Relaxed point defects in Al2BeSnAs4 (Pmn21)

Each is one defect in a periodic cell, named by the atoms that it adds and removes. Nearby atoms may have rearranged, and its site needn't be the most stable one. Unless it was free, the lattice is the bulk crystal's, which may come from another functional.

One interstitial H atom (Al8As16Be4HSn4), relaxed in r2SCAN+rVV10 with the lattice free:
33
Lattice="0 6.8911 -6.6055 8.0073 -0.0034 -6.609 16.0146 -13.7959 -13.225" pbc="T T T"
H 20.02 -5.914 -21.906
As 17.749 -2.319 -20.679
Al 22.037 -11.519 -19.883
Al 17.888 -4.572 -19.771
Be 16.011 -1.189 -19.81
Sn 20.02 -8.231 -19.744
As 16.026 -8.21 -17.546
As 13.841 -4.613 -17.408
Be 20.02 -12.678 -17.006
Al 18.011 -9.224 -16.517
Sn 16.015 -5.803 -16.519
Al 14.022 -2.329 -16.514
Be 12.013 1.132 -16.507
As 14.28 -9.211 -14.076
As 9.746 4.578 -14.069
As 16.006 -12.834 -13.891
As 12.013 -5.646 -13.782
Sn 12.013 -1.213 -13.265
Al 9.996 2.274 -13.267
Al 14.146 -4.569 -13.162
Be 8.015 5.709 -13.197
As 7.999 -1.312 -10.934
As 10.213 -4.623 -10.724
As 5.806 2.271 -10.721
As 12.013 -7.945 -10.509
Al 9.99 -2.313 -9.915
Sn 8.011 1.095 -9.907
Al 6.028 4.582 -9.911
As 4.006 1.259 -7.618
As 6.277 -2.312 -7.461
As 8.02 -5.936 -7.279
As 2.178 2.288 -4.187
As 4.006 -1.077 -3.993
